Relaxed structures from a DFT study of an O vacancy holding one H in amorphous InGaZnO4 of low density (5.24 g/cm³)

They can include metastable forms and reference structures, such as a clean host or a free molecule. Learned potentials proposed many of the starting structures, and made any amorphous part.

A periodic cell (Ga24HIn24O95Zn24, charge -1), relaxed in HSE06:
168
Lattice="13.1922 0 0 0 13.1922 0 0 0 13.1922" pbc="T T T"
Ga 8.211 0.817 0.418
O 11.566 2.605 0.361
O 6.176 8.298 0.376
O 2.657 12.588 0.415
O 9.83 6.763 0.452
O 12.292 11.694 0.468
In 11.557 0.458 0.571
Zn 12.941 3.951 0.758
O 0.499 0.799 1.004
O 7.288 5.241 1.016
Ga 10.004 3.291 1.114
O 12.938 5.927 1.179
Zn 7.12 11.291 1.42
O 8.533 2.288 1.462
O 1.452 9.796 1.502
In 1.001 11.855 1.509
O 5.269 12.156 1.598
O 3.296 4.606 1.705
Zn 4.472 6.228 1.714
O 8.265 12.785 1.782
In 3.959 0.516 1.863
O 2.747 7.294 2
In 10.958 6.402 2.154
Zn 0.978 2.103 2.35
Zn 5.986 8.589 2.321
In 1.529 5.677 2.431
O 10.577 4.345 2.468
O 10.917 0.419 2.596
Ga 7.54 5.758 2.714
O 4.291 9.524 2.686
O 5.434 1.925 2.834
O 0.488 3.879 2.795
Ga 2.585 8.968 2.764
O 2.751 1.806 2.941
Zn 7.321 2.395 2.942
Zn 4.004 3.327 2.979
O 5.883 6.664 2.975
O 6.93 10.158 2.971
Ga 9.218 13.085 3.347
O 9.113 6.468 3.366
O 0.194 11.969 3.413
O 3.144 12.34 3.408
O 11.937 7.564 3.627
O 7.238 4.175 3.694
In 4.976 11.203 3.693
Ga 12.235 0.13 3.864
O 0.321 1.453 4.176
O 8.459 1.331 4.322
Zn 10.073 4.836 4.317
O 9.257 11.586 4.341
O 1.384 6.288 4.41
O 1.837 9.242 4.439
Zn 8.158 9.916 4.45
Zn 5.073 1.282 4.62
O 4.135 4.313 4.592
Zn 11.367 9 4.644
In 2.184 0.44 4.698
Zn 5.12 5.939 4.711
In 0.026 3.434 4.926
Ga 12.841 6.564 4.918
Zn 0.769 10.794 4.913
O 5.728 12.781 4.901
O 11.917 5.032 4.963
O 7.29 8.32 5.346
O 11.271 0.054 5.365
O 4.325 7.524 5.417
Ga 7.431 4.137 5.505
O 9.768 9.373 5.544
O 5.155 10.35 5.647
O 3.551 1.649 5.714
In 2.34 7.664 5.693
O 12.299 10.221 5.782
Zn 10.585 11.44 5.801
O 9.045 4.843 5.874
Ga 3.38 3.484 6.048
Zn 8.211 6.711 5.958
Ga 5.638 8.652 6.017
Ga 8.214 1.317 6.139
H 6.967 2.672 6.095
O 6.457 5.573 6.122
O 1.43 12.251 6.081
O 1.611 3.905 6.189
O 0.118 7.469 6.497
O 12.41 2.706 6.749
In 5.602 12.058 6.847
O 7.422 0.043 7.103
In 11.362 1.052 7.154
O 9.448 2.139 7.294
Ga 9.315 9.069 7.28
O 4.397 3.865 7.501
Zn 12.492 9.179 7.511
O 9.038 7.301 7.617
O 7.989 10.337 7.67
O 10.419 12.389 7.705
Zn 0.578 3.473 7.838
O 2.569 7.173 7.778
Zn 5.987 4.953 7.9
O 5.656 8.443 7.901
Ga 1.174 12.212 7.87
Ga 0.836 6.725 8.116
O 10.724 9.615 8.349
Zn 8.52 12.185 8.273
O 13.018 0.24 8.47
O 0.305 10.681 8.556
Ga 9.172 3.41 8.669
O 7.729 4.559 8.7
O 0.192 5.209 8.849
Ga 6.896 9.426 8.832
O 2.616 12.542 8.889
O 1.799 2.834 9.188
In 4.161 7.708 9.16
O 13.142 7.957 9.168
In 11.605 11.543 9.186
In 3.711 3.845 9.434
O 10.293 4.79 9.43
O 4.938 5.699 9.414
In 4.342 11.405 9.367
In 8.762 6.368 9.498
O 3.174 9.538 9.556
Zn 2.658 1.067 9.685
O 4.346 1.933 9.913
Zn 11.898 6.221 9.88
O 8.042 8.454 9.889
In 1.187 9.344 10.119
O 6.197 10.487 10.13
Ga 12.941 0.981 10.219
O 9.524 2.306 10.177
Zn 9.928 9.212 10.189
O 8.501 12.541 10.167
O 12.45 2.714 10.385
O 11.435 13.183 10.587
O 10.453 7.286 10.668
Ga 9.669 0.577 10.808
In 0.834 4.027 10.798
O 11.396 10.36 10.831
O 2.71 4.804 11.004
O 5.339 7.852 10.985
O 1.296 0.742 11.171
In 10.839 3.698 11.2
Zn 6.881 12.174 11.206
O 4.748 12.554 11.204
In 5.734 5.668 11.386
O 7.753 6.073 11.388
O 12.47 5.266 11.587
In 5.196 1.609 11.711
In 7.144 9.107 11.83
O 5.223 3.736 11.929
O 1.464 7.819 11.899
O 0.87 10.445 11.874
O 9.155 9.339 12.201
O 6.929 0.754 12.344
Ga 10.342 8.01 12.431
Ga 12.255 10.359 12.414
Zn 13.141 6.882 12.641
O 9.777 0.58 12.662
O 9.561 4.137 12.714
Ga 4.588 8.03 12.674
O 3.609 9.564 12.78
O 6.627 10.953 12.76
Ga 1.832 1.178 12.866
O 1.308 3.202 12.877
In 3.355 4.071 12.872
Ga 8.509 5.606 12.98
O 4.345 6.224 12.951
O 11.993 8.579 12.994
Ga 1.802 9.247 12.978
In 4.487 11.451 12.97
O 3.62 1.803 13.184

A periodic cell (Ga24HIn24O95Zn24, charge +1), relaxed in r2SCAN:
168
Lattice="13.1922 0 0 0 13.1922 0 0 0 13.1922" pbc="T T T"
O 3.635 1.833 0.03
O 11.523 2.658 0.363
O 9.845 6.741 0.406
O 6.133 8.201 0.355
Ga 8.213 0.728 0.468
O 12.351 11.707 0.507
O 2.701 12.628 0.506
In 11.598 0.462 0.616
Zn 12.961 3.931 0.783
O 7.247 5.226 1.018
O 0.532 0.839 1.067
Ga 9.94 3.303 1.115
O 12.84 5.898 1.244
Zn 7.207 11.162 1.342
O 8.463 2.284 1.406
O 1.427 9.813 1.549
In 1.062 11.89 1.613
O 5.38 12.166 1.595
Zn 4.32 6.261 1.718
O 3.222 4.605 1.758
O 8.365 12.638 1.772
In 4.104 0.615 1.908
Zn 6.966 3.412 1.884
O 2.651 7.31 2.075
In 10.826 6.451 2.235
Zn 5.868 8.624 2.238
Zn 1.104 2.108 2.417
O 5.551 2.204 2.438
O 10.289 4.431 2.512
In 1.432 5.673 2.478
O 10.96 0.403 2.635
Ga 7.476 6.086 2.667
O 4.237 9.571 2.69
O 0.426 3.833 2.814
Ga 2.525 8.989 2.828
O 5.734 6.733 2.932
O 7.085 9.977 2.877
O 2.868 1.825 3.098
Zn 4.072 3.377 3.063
O 8.899 7.146 3.068
O 3.113 12.316 3.341
Ga 9.254 13.075 3.345
O 7.492 4.461 3.531
O 0.177 11.966 3.491
In 4.956 11.278 3.606
O 11.883 7.531 3.678
Ga 12.277 0.184 3.922
Zn 8.249 8.851 3.974
O 0.408 1.456 4.231
Zn 6.467 1.522 4.183
O 8.598 1.329 4.263
O 6.075 12.886 4.322
Zn 9.859 4.178 4.368
O 1.182 6.174 4.476
O 1.753 9.221 4.495
O 4.109 4.483 4.603
O 9.153 11.661 4.565
In 2.249 0.385 4.715
Zn 11.353 9.009 4.661
Zn 5.168 6.114 4.763
In 0.044 3.46 4.959
O 11.673 4.899 4.969
Ga 12.619 6.447 4.993
Zn 0.698 10.773 4.966
Ga 6.947 3.699 5.154
O 6.999 7.995 5.253
O 11.286 0.165 5.418
O 4.211 7.647 5.435
O 9.621 9.031 5.374
O 5.527 10.566 5.558
In 7.294 11.761 5.604
In 2.197 7.56 5.686
O 8.769 3.588 5.792
O 12.18 10.245 5.83
O 3.393 1.679 5.937
Zn 10.634 11.557 5.867
Ga 3.414 3.608 6.05
Ga 5.529 8.804 5.972
Ga 8.69 1.697 6.087
O 6.486 5.31 6.068
O 1.446 12.199 6.102
O 1.646 4.006 6.227
Zn 7.798 6.642 6.324
O 13.181 7.388 6.546
H 4.031 1.303 6.555
O 7.778 0.22 6.815
O 12.515 2.708 6.788
Ga 9.296 9.064 7.164
In 11.568 1.015 7.29
O 7.997 10.443 7.381
O 4.477 3.745 7.511
Zn 12.438 9.102 7.536
O 9.695 1.974 7.682
O 8.918 7.29 7.657
O 10.521 12.355 7.747
O 2.522 7.105 7.78
Zn 0.684 3.43 7.872
Zn 6.114 4.707 7.911
O 5.596 8.62 7.852
Ga 1.251 12.12 7.897
Ga 0.793 6.64 8.144
O 10.662 9.557 8.302
Zn 8.601 12.576 8.291
O 13.151 0.17 8.563
O 0.344 10.592 8.555
Ga 6.852 9.714 8.68
O 7.819 4.529 8.789
O 2.794 12.536 8.77
Ga 9.281 3.363 8.851
O 0.218 5.12 8.915
In 4.178 7.658 9.079
O 1.863 2.769 9.229
O 13.05 7.848 9.2
In 11.659 11.498 9.227
In 3.743 3.815 9.433
O 5.024 5.666 9.358
O 10.348 4.793 9.558
In 8.788 6.357 9.56
O 3.065 9.419 9.612
O 6.064 11.081 9.565
Zn 2.738 1.023 9.738
O 7.946 8.778 9.833
In 4.037 11.259 9.788
Zn 11.886 6.196 9.948
O 4.426 1.916 9.959
In 1.057 9.212 10.205
Zn 9.877 9.281 10.179
O 8.571 12.533 10.174
Ga 13.015 0.933 10.308
O 9.528 2.316 10.407
O 12.502 2.663 10.44
O 10.404 7.331 10.649
O 11.495 13.135 10.65
In 0.875 4.025 10.82
O 11.498 10.239 10.818
Ga 9.732 0.557 10.895
O 5.307 7.911 10.931
O 2.785 4.789 11.012
Zn 6.878 12.137 11.149
O 1.395 0.652 11.205
O 4.594 12.553 11.348
In 10.925 3.657 11.357
In 5.685 5.67 11.379
O 7.691 6.317 11.44
O 12.488 5.259 11.644
In 5.24 1.613 11.787
In 7.221 8.913 11.877
O 0.896 10.446 11.896
O 1.432 7.784 11.97
O 5.323 3.745 12.081
O 9.195 9.359 12.219
O 6.936 0.629 12.364
Ga 10.388 8.027 12.431
Ga 12.279 10.38 12.459
Ga 4.534 8.027 12.62
O 6.594 10.83 12.63
O 9.806 0.51 12.736
O 9.466 4.146 12.716
Zn 13.12 6.852 12.741
O 3.575 9.562 12.782
Ga 1.879 1.137 12.912
O 1.305 3.194 12.885
In 3.356 4.058 12.923
O 4.274 6.232 12.94
Ga 8.492 5.648 12.959
O 12.019 8.588 13.04
Ga 1.767 9.236 13.037
In 4.47 11.425 13.089

A periodic cell (Ga24HIn24O95Zn24, charge +1), relaxed in HSE06:
168
Lattice="13.1922 0 0 0 13.1922 0 0 0 13.1922" pbc="T T T"
O 3.631 1.825 0.039
O 6.116 8.229 0.32
O 11.52 2.648 0.414
O 9.852 6.717 0.389
Ga 8.212 0.735 0.471
O 12.326 11.708 0.481
O 2.686 12.628 0.534
In 11.581 0.464 0.64
Zn 12.963 3.921 0.8
O 7.258 5.215 0.999
O 0.515 0.835 1.057
Ga 9.938 3.311 1.126
O 12.847 5.891 1.248
Zn 7.206 11.181 1.344
O 8.46 2.295 1.392
O 1.427 9.822 1.53
In 1.012 11.881 1.56
O 5.369 12.163 1.583
Zn 4.295 6.279 1.699
O 3.216 4.614 1.752
O 8.383 12.645 1.77
In 4.099 0.601 1.933
Zn 6.951 3.396 1.891
O 2.627 7.316 2.078
In 10.803 6.446 2.226
Zn 5.853 8.636 2.211
Zn 1.102 2.093 2.42
O 5.538 2.181 2.448
O 10.273 4.44 2.527
In 1.428 5.674 2.482
Ga 7.454 6.079 2.641
O 10.98 0.351 2.653
O 4.23 9.585 2.693
O 0.446 3.83 2.829
Ga 2.523 8.999 2.817
O 5.723 6.748 2.901
O 7.086 9.967 2.859
O 8.878 7.136 3.03
O 2.86 1.821 3.095
Zn 4.061 3.372 3.061
O 3.207 12.351 3.405
Ga 9.26 13.051 3.359
O 7.383 4.474 3.517
O 0.233 11.972 3.471
In 4.998 11.269 3.611
O 11.854 7.489 3.688
Ga 12.307 0.161 3.925
Zn 8.228 8.82 3.967
O 0.423 1.443 4.236
Zn 6.475 1.498 4.194
O 8.654 1.325 4.264
O 6.171 12.844 4.289
Zn 9.947 4.168 4.405
O 1.2 6.186 4.475
O 1.761 9.215 4.488
O 4.141 4.461 4.616
O 9.17 11.65 4.591
In 2.264 0.38 4.726
Zn 11.323 8.985 4.659
Zn 5.188 6.114 4.751
In 0.089 3.436 4.969
O 11.732 4.87 4.996
Ga 12.64 6.435 4.992
Zn 0.707 10.771 4.964
Ga 6.953 3.703 5.154
O 6.977 7.966 5.247
O 11.356 0.126 5.436
O 4.215 7.637 5.447
O 9.6 8.967 5.384
O 5.552 10.558 5.554
In 7.317 11.753 5.631
In 2.21 7.567 5.678
O 8.784 3.607 5.769
O 12.181 10.221 5.804
O 3.425 1.663 5.929
Zn 10.654 11.552 5.887
Ga 5.528 8.802 5.973
Ga 8.668 1.718 6.072
Ga 3.445 3.591 6.057
O 6.484 5.295 6.091
O 1.448 12.199 6.106
O 1.677 3.983 6.223
Zn 7.785 6.64 6.338
O 13.183 7.381 6.542
H 4.033 1.283 6.569
O 7.765 0.24 6.811
O 12.543 2.689 6.787
Ga 9.281 9.049 7.171
In 11.575 1.017 7.28
O 7.987 10.421 7.36
O 4.471 3.72 7.541
Zn 12.432 9.109 7.534
O 9.699 1.977 7.659
O 8.87 7.293 7.703
O 2.52 7.138 7.774
O 10.524 12.37 7.763
Zn 0.698 3.446 7.873
Zn 6.109 4.686 7.926
O 5.59 8.64 7.855
Ga 1.241 12.133 7.899
Ga 0.799 6.656 8.136
O 10.654 9.556 8.286
Zn 8.617 12.673 8.302
O 13.148 0.182 8.565
O 0.331 10.608 8.566
Ga 6.837 9.752 8.674
Ga 9.289 3.346 8.847
O 7.831 4.503 8.785
O 2.783 12.541 8.77
O 0.238 5.137 8.911
In 4.186 7.665 9.065
O 1.861 2.774 9.244
O 13.065 7.863 9.196
In 11.656 11.507 9.231
O 5.005 5.661 9.367
In 3.736 3.807 9.451
O 10.359 4.781 9.546
O 6.041 11.137 9.516
In 8.797 6.308 9.564
O 3.073 9.429 9.612
Zn 2.742 1.023 9.755
In 4.03 11.272 9.774
Zn 11.894 6.205 9.942
O 7.916 8.863 9.863
O 4.424 1.924 9.993
In 1.08 9.21 10.194
Zn 9.85 9.28 10.172
O 8.55 12.59 10.177
Ga 13.017 0.937 10.312
O 9.553 2.318 10.402
O 12.512 2.664 10.477
O 10.384 7.326 10.636
O 11.495 13.145 10.639
In 0.875 4.025 10.827
O 11.425 10.28 10.822
Ga 9.742 0.565 10.91
O 5.297 7.91 10.909
O 2.778 4.767 11.027
Zn 6.847 12.172 11.133
O 1.391 0.657 11.216
In 10.931 3.67 11.346
O 4.571 12.541 11.348
In 5.667 5.679 11.379
O 7.686 6.261 11.411
O 12.492 5.263 11.629
In 5.238 1.641 11.814
In 7.212 8.964 11.882
O 0.861 10.434 11.874
O 1.428 7.796 11.964
O 5.305 3.762 12.095
O 9.18 9.337 12.252
O 6.922 0.655 12.378
Ga 10.372 8.013 12.423
Ga 12.247 10.371 12.439
Ga 4.524 8.046 12.586
O 6.585 10.86 12.617
O 9.809 0.518 12.746
O 9.498 4.145 12.716
Zn 13.122 6.853 12.746
O 3.566 9.578 12.771
Ga 1.877 1.139 12.921
O 1.308 3.195 12.896
In 3.347 4.052 12.931
Ga 8.493 5.63 12.94
O 4.266 6.256 12.922
O 12.003 8.583 13.013
Ga 1.76 9.248 13.019
In 4.459 11.436 13.088

A periodic cell (Ga24HIn24O95Zn24, charge +1), relaxed in r2SCAN:
168
Lattice="13.1922 0 0 0 13.1922 0 0 0 13.1922" pbc="T T T"
O 6.104 8.223 0.329
O 11.451 2.714 0.38
O 9.886 6.754 0.364
Ga 8.162 0.75 0.459
O 12.192 11.71 0.49
In 11.5 0.517 0.618
O 2.686 12.635 0.572
Zn 12.893 3.976 0.794
O 0.439 0.837 0.974
O 7.204 5.3 0.968
Ga 9.836 3.355 1.11
O 12.871 5.947 1.213
Zn 7.261 11.158 1.321
In 0.914 11.878 1.425
O 8.443 2.253 1.469
O 1.423 9.828 1.527
O 5.419 12.142 1.555
Zn 4.415 6.22 1.72
O 3.277 4.599 1.752
O 8.388 12.66 1.769
In 4.091 0.572 1.887
O 2.709 7.324 1.994
In 10.865 6.501 2.176
Zn 5.907 8.523 2.238
Zn 0.988 2.136 2.329
In 1.489 5.692 2.441
O 10.287 4.485 2.483
O 4.282 9.581 2.597
O 10.96 0.368 2.662
Ga 7.466 5.804 2.687
O 0.432 3.896 2.785
Ga 2.571 8.997 2.771
O 7.141 9.902 2.83
O 2.744 1.817 2.911
O 5.449 1.946 2.884
Zn 7.326 2.408 3.046
Zn 4.052 3.322 3.043
O 5.789 6.668 2.976
O 8.893 6.934 3.122
O 0.426 12.117 3.443
Ga 9.204 13.13 3.397
O 11.921 7.612 3.615
In 5.192 11.166 3.57
O 7.288 4.26 3.7
O 3.659 12.601 3.708
Ga 12.324 0.193 3.89
Zn 8.251 8.679 3.93
O 0.375 1.541 4.193
O 6.453 12.752 4.228
O 8.651 1.475 4.291
Zn 10.056 4.63 4.378
O 1.318 6.236 4.447
O 1.818 9.272 4.443
Zn 5.159 0.851 4.622
O 4.128 4.405 4.616
Zn 11.325 9.053 4.629
O 9.241 11.726 4.613
In 2.197 0.469 4.699
Zn 5.18 6.017 4.78
O 11.882 5.021 4.935
Ga 12.763 6.585 4.915
Zn 0.745 10.814 4.925
In 0.104 3.499 4.962
O 7.111 7.938 5.323
O 4.279 7.623 5.398
O 9.608 9.044 5.353
O 11.5 0.089 5.461
Ga 7.387 3.943 5.548
O 5.623 10.461 5.546
O 3.732 1.579 5.683
In 2.282 7.646 5.68
In 7.404 11.608 5.657
O 12.226 10.265 5.767
O 9.002 4.863 5.859
Zn 10.706 11.587 5.903
Ga 3.476 3.388 5.964
Ga 5.619 8.706 6.009
Ga 8.117 1.704 6.115
O 1.431 12.253 6.072
O 1.742 3.835 6.244
O 6.368 5.374 6.22
Zn 8.103 6.539 6.161
O 0.076 7.484 6.498
O 12.48 2.796 6.798
O 7.581 0.118 6.89
In 11.384 1.165 7.209
Ga 9.291 9.064 7.154
O 9.498 2.199 7.401
O 8.007 10.441 7.442
Zn 12.454 9.16 7.499
O 4.543 3.478 7.59
H 4.795 2.549 7.744
O 8.868 7.369 7.728
O 2.541 7.134 7.765
O 10.429 12.484 7.754
Zn 0.69 3.444 7.885
O 5.573 8.62 7.894
Ga 1.177 12.203 7.854
Zn 6.095 4.888 8.015
Ga 0.802 6.7 8.119
O 10.671 9.652 8.239
Zn 8.511 12.512 8.317
O 13.067 0.242 8.531
O 0.3 10.662 8.523
Ga 6.82 9.717 8.714
Ga 9.235 3.425 8.769
O 2.71 12.556 8.77
O 7.761 4.565 8.902
O 0.205 5.173 8.868
In 4.114 7.71 9.105
O 13.039 7.903 9.153
In 11.621 11.581 9.178
O 1.896 2.853 9.264
O 4.909 5.662 9.354
O 10.329 4.816 9.522
O 6.028 11.122 9.545
In 8.79 6.393 9.559
O 3.008 9.476 9.615
Zn 2.667 1.055 9.675
In 3.79 3.821 9.688
O 4.433 1.818 9.819
In 3.998 11.31 9.756
Zn 11.87 6.214 9.886
O 7.937 8.857 9.887
Zn 9.88 9.323 10.134
In 0.983 9.306 10.189
O 8.564 12.51 10.197
Ga 12.978 0.954 10.297
O 9.564 2.298 10.259
O 12.471 2.687 10.448
O 10.417 7.379 10.604
O 11.531 10.248 10.74
O 11.482 13.137 10.691
In 0.808 4.068 10.815
Ga 9.713 0.57 10.864
O 5.268 7.893 10.917
O 2.649 4.914 11.066
O 1.374 0.696 11.193
Zn 6.873 12.121 11.152
In 10.86 3.674 11.327
In 5.728 5.719 11.377
O 7.706 6.395 11.443
O 4.55 12.534 11.375
O 12.422 5.291 11.617
In 5.172 1.532 11.702
O 5.104 3.747 11.681
O 1.394 7.826 11.903
In 7.258 8.916 11.912
O 0.856 10.506 11.934
O 9.235 9.4 12.232
O 6.898 0.648 12.341
Ga 10.403 8.041 12.386
Ga 12.212 10.4 12.42
Ga 4.507 8.017 12.615
O 6.612 10.829 12.621
O 9.745 0.595 12.702
O 9.385 4.145 12.675
Zn 13.111 6.867 12.689
O 3.543 9.55 12.747
Ga 1.847 1.21 12.901
O 1.276 3.207 12.906
In 3.313 4.102 12.911
O 4.314 6.204 12.939
Ga 8.475 5.693 12.988
O 12.023 8.613 13.015
Ga 1.733 9.238 13.011
In 4.471 11.377 13.103
O 3.641 1.859 13.172

A periodic cell (Ga24HIn24O95Zn24, charge +1), relaxed in HSE06:
168
Lattice="13.1922 0 0 0 13.1922 0 0 0 13.1922" pbc="T T T"
O 9.91 6.719 0.338
O 6.08 8.248 0.302
O 11.462 2.697 0.417
Ga 8.172 0.763 0.453
O 12.212 11.717 0.468
In 11.502 0.512 0.636
O 2.676 12.639 0.576
Zn 12.903 3.964 0.809
O 7.218 5.306 0.946
O 0.44 0.837 0.98
Ga 9.853 3.356 1.117
O 12.883 5.938 1.219
Zn 7.247 11.178 1.336
In 0.909 11.883 1.427
O 8.451 2.264 1.458
O 1.429 9.839 1.51
O 5.384 12.128 1.558
O 3.27 4.598 1.747
Zn 4.392 6.229 1.709
O 8.382 12.676 1.768
In 4.082 0.56 1.897
O 2.687 7.318 2.003
In 10.846 6.497 2.165
Zn 5.894 8.528 2.221
Zn 1.004 2.122 2.345
In 1.485 5.684 2.448
O 10.297 4.491 2.489
O 4.27 9.569 2.629
O 10.965 0.343 2.669
Ga 7.461 5.807 2.664
O 0.451 3.884 2.803
Ga 2.557 8.994 2.763
O 7.128 9.898 2.823
O 2.758 1.806 2.925
O 5.45 1.934 2.876
Zn 7.33 2.417 3.034
Zn 4.055 3.32 3.042
O 5.783 6.664 2.955
O 8.88 6.95 3.071
O 0.41 12.094 3.432
Ga 9.204 13.12 3.398
O 11.887 7.564 3.635
In 5.177 11.157 3.579
O 7.29 4.27 3.686
O 3.652 12.594 3.714
Ga 12.332 0.177 3.894
Zn 8.235 8.666 3.927
O 0.393 1.514 4.203
O 6.436 12.729 4.229
O 8.647 1.462 4.282
Zn 10.102 4.625 4.393
O 1.322 6.249 4.443
O 1.816 9.261 4.439
Zn 5.162 0.854 4.608
O 4.147 4.389 4.624
Zn 11.303 9.028 4.631
O 9.229 11.725 4.624
In 2.213 0.46 4.72
Zn 5.193 6.018 4.78
Ga 12.77 6.561 4.922
Zn 0.741 10.806 4.924
In 0.128 3.468 4.972
O 11.92 4.985 4.969
O 7.089 7.918 5.312
O 4.277 7.61 5.43
O 9.592 9.011 5.368
O 11.505 0.083 5.46
Ga 7.408 3.958 5.53
O 5.632 10.456 5.544
O 3.735 1.57 5.689
In 2.286 7.647 5.672
In 7.394 11.622 5.663
O 9.008 4.89 5.837
O 12.216 10.248 5.753
Zn 10.707 11.584 5.904
Ga 3.491 3.378 5.968
Ga 5.619 8.705 6.01
Ga 8.132 1.709 6.107
O 1.431 12.247 6.076
O 1.758 3.826 6.236
O 6.373 5.358 6.229
Zn 8.087 6.545 6.191
O 0.073 7.476 6.497
O 12.514 2.76 6.798
O 7.585 0.13 6.882
In 11.4 1.151 7.202
Ga 9.277 9.062 7.164
O 9.526 2.189 7.396
O 8.003 10.446 7.436
Zn 12.448 9.168 7.502
O 4.54 3.458 7.603
H 4.783 2.533 7.767
O 2.536 7.168 7.764
O 8.808 7.391 7.775
O 10.448 12.48 7.76
Zn 0.703 3.463 7.883
O 5.578 8.64 7.895
Ga 1.175 12.207 7.859
Zn 6.097 4.85 8.02
Ga 0.805 6.713 8.112
O 10.664 9.644 8.233
Zn 8.525 12.531 8.309
O 13.074 0.247 8.533
O 0.295 10.671 8.538
Ga 6.811 9.751 8.715
Ga 9.25 3.404 8.765
O 2.708 12.566 8.765
O 7.784 4.541 8.878
O 0.221 5.188 8.865
In 4.13 7.712 9.082
O 13.057 7.917 9.156
In 11.625 11.582 9.187
O 1.901 2.866 9.272
O 4.906 5.649 9.353
O 10.341 4.807 9.513
O 6.012 11.171 9.507
In 8.801 6.348 9.56
O 3.035 9.489 9.606
Zn 2.674 1.063 9.684
In 3.786 3.825 9.701
In 4 11.332 9.738
O 4.435 1.837 9.846
Zn 11.878 6.224 9.889
O 7.908 8.944 9.93
Zn 9.851 9.323 10.134
In 1.032 9.291 10.172
O 8.548 12.559 10.19
Ga 12.982 0.962 10.295
O 9.582 2.303 10.263
O 12.484 2.692 10.473
O 10.397 7.379 10.595
O 11.483 13.154 10.669
In 0.813 4.069 10.821
O 11.434 10.304 10.763
Ga 9.723 0.576 10.871
O 5.244 7.878 10.898
O 2.647 4.894 11.082
Zn 6.858 12.152 11.137
O 1.373 0.708 11.196
In 10.87 3.684 11.313
In 5.712 5.729 11.379
O 7.702 6.341 11.412
O 4.54 12.54 11.367
O 12.433 5.297 11.604
In 5.174 1.557 11.719
O 5.099 3.761 11.702
O 1.408 7.836 11.907
In 7.253 8.964 11.936
O 0.831 10.489 11.89
O 9.216 9.371 12.294
O 6.89 0.674 12.353
Ga 10.396 8.032 12.381
Ga 12.196 10.399 12.404
Ga 4.49 8.029 12.586
O 6.602 10.863 12.616
O 9.759 0.59 12.708
O 9.419 4.137 12.676
Zn 13.123 6.87 12.698
O 3.541 9.57 12.742
Ga 1.846 1.21 12.905
O 1.284 3.203 12.914
In 3.312 4.095 12.918
O 4.307 6.221 12.93
Ga 8.484 5.674 12.962
O 12.019 8.612 12.985
Ga 1.731 9.263 12.992
In 4.468 11.394 13.086
O 3.642 1.853 13.177
